Relaxed crystal structures

CaGeN2 (I-42d), relaxed in LDA:
{"group": "I-42d", "cell": {"a": 5.373, "c": 6.982}, "sites": [["Ge", "4a", 0, 0, 0], ["Ca", "4b", 0, 0, 0.5], ["N", "8d", 0.1742, 0.25, 0.125]]}

CaGeN2 (Pna21), relaxed in LDA:
{"group": "Pna2_1", "cell": {"a": 5.218, "b": 7.722, "c": 5.141}, "sites": [["Ca", "4a", 0.0432, 0.6238, 0.99], ["Ge", "4a", 0.0574, 0.1256, 0.0224], ["N", "4a", 0.0165, 0.0879, 0.3785], ["N", "4a", 0.0969, 0.6637, 0.451]]}

NaYGe2N4 (I-4), relaxed in LDA:
{"group": "I-4", "cell": {"a": 5.28, "c": 7.014}, "sites": [["Ge", "2a", 0, 0, 0], ["Ge", "2c", 0, 0.5, 0.25], ["Na", "2b", 0, 0, 0.5], ["Y", "2d", 0, 0.5, 0.75], ["N", "8g", 0.1806, 0.2505, 0.1224]]}

CaGeN2 (P212121), relaxed in LDA:
{"group": "P2_12_12_1", "cell": {"a": 5.358, "b": 5.384, "c": 6.911}, "sites": [["Ca", "4a", 0.0377, 0.2446, 0.3748], ["Ge", "4a", 0.004, 0.266, 0.875], ["N", "4a", 0.1721, 0.0387, 0.7219], ["N", "4a", 0.2371, 0.4196, 0.0314]]}
